Relaxed structures: NaGaGeS4

In NaGaGeS4, one Ge atom in 4 was replaced by Si or Fe. All runs used one cell of 28 atoms, in which the atoms and the lattice relaxed.

NaGaGeS4 (I-4), relaxed in HSE06:
{"group": "I-4", "cell": {"a": 6.206, "c": 8.946}, "sites": [["Ga", "2b", 0, 0, 0.5], ["Ge", "2c", 0, 0.5, 0.25], ["Na", "2a", 0, 0, 0], ["S", "8g", 0.1918, 0.2461, 0.3641]]}

Si substituting for Ge in NaGaGeS4 (I-4), 1 in 4, relaxed in HSE06:
{"group": "I-4", "cell": {"a": 8.755, "c": 17.841}, "sites": [["Ga", "8g", 0.2466, 0.2484, 0.1243], ["Ge", "2b", 0, 0, 0.5], ["Ge", "2c", 0, 0.5, 0.25], ["Ge", "2d", 0, 0.5, 0.75], ["Na", "8g", 0.2487, 0.75, 0.6226], ["S", "8g", 0.0283, 0.2764, 0.1928], ["S", "8g", 0.03, 0.7862, 0.9446], ["S", "8g", 0.0325, 0.7756, 0.444], ["S", "8g", 0.0328, 0.2781, 0.6917], ["Si", "2a", 0, 0, 0]]}

Si substituting for Ge in NaGaGeS4 (I-4), 1 in 4, relaxed in PBEsol:
{"group": "I-4", "cell": {"a": 8.742, "c": 17.342}, "sites": [["Ga", "8g", 0.2465, 0.2481, 0.1243], ["Ge", "2b", 0, 0, 0.5], ["Ge", "2c", 0, 0.5, 0.25], ["Ge", "2d", 0, 0.5, 0.75], ["Na", "8g", 0.2481, 0.7509, 0.6233], ["S", "8g", 0.0279, 0.2717, 0.1945], ["S", "8g", 0.0287, 0.7821, 0.9457], ["S", "8g", 0.0325, 0.7708, 0.4457], ["S", "8g", 0.0331, 0.2733, 0.6935], ["Si", "2a", 0, 0, 0]]}

Si substituting for Ge in NaGaGeS4 (I-4), 1 in 4, relaxed in r2SCAN:
{"group": "I-4", "cell": {"a": 8.764, "c": 17.545}, "sites": [["Ga", "8g", 0.2466, 0.2483, 0.1244], ["Ge", "2b", 0, 0, 0.5], ["Ge", "2c", 0, 0.5, 0.25], ["Ge", "2d", 0, 0.5, 0.75], ["Na", "8g", 0.2484, 0.7505, 0.6228], ["S", "8g", 0.0281, 0.2747, 0.1933], ["S", "8g", 0.0293, 0.7848, 0.9447], ["S", "8g", 0.0325, 0.7738, 0.4445], ["S", "8g", 0.0328, 0.2763, 0.6923], ["Si", "2a", 0, 0, 0]]}

Fe substituting for Ge in NaGaGeS4 (I-4), 1 in 4, spin-polarized, relaxed in HSE06:
{"group": "I-4", "cell": {"a": 8.827, "c": 17.394}, "sites": [["Fe", "2a", 0, 0, 0], ["Ga", "8g", 0.2471, 0.751, 0.3764], ["Ge", "2b", 0, 0, 0.5], ["Ge", "2c", 0, 0.5, 0.25], ["Ge", "2d", 0, 0.5, 0.75], ["Na", "8g", 0.2385, 0.246, 0.8838], ["S", "8g", 0.0263, 0.7775, 0.4425], ["S", "8g", 0.0282, 0.2786, 0.691], ["S", "8g", 0.0312, 0.2772, 0.1921], ["S", "8g", 0.0435, 0.771, 0.9533]]}

Fe substituting for Ge in NaGaGeS4 (I-4), 1 in 4, spin-polarized, relaxed in PBEsol:
{"group": "I-4", "cell": {"a": 8.772, "c": 16.958}, "sites": [["Fe", "2a", 0, 0, 0], ["Ga", "8g", 0.2485, 0.7502, 0.3767], ["Ge", "2b", 0, 0, 0.5], ["Ge", "2c", 0, 0.5, 0.25], ["Ge", "2d", 0, 0.5, 0.75], ["Na", "8g", 0.2371, 0.246, 0.8836], ["S", "8g", 0.0261, 0.7714, 0.4445], ["S", "8g", 0.0279, 0.2733, 0.6924], ["S", "8g", 0.0303, 0.2715, 0.194], ["S", "8g", 0.0429, 0.7701, 0.9564]]}

Fe substituting for Ge in NaGaGeS4 (I-4), 1 in 4, spin-polarized, relaxed in r2SCAN:
{"group": "I-4", "cell": {"a": 8.818, "c": 17.156}, "sites": [["Fe", "2a", 0, 0, 0], ["Ga", "8g", 0.2476, 0.7508, 0.3761], ["Ge", "2b", 0, 0, 0.5], ["Ge", "2c", 0, 0.5, 0.25], ["Ge", "2d", 0, 0.5, 0.75], ["Na", "8g", 0.2384, 0.2458, 0.8846], ["S", "8g", 0.0266, 0.7755, 0.443], ["S", "8g", 0.0275, 0.2767, 0.6913], ["S", "8g", 0.0306, 0.2752, 0.1926], ["S", "8g", 0.0433, 0.7706, 0.9538]]}
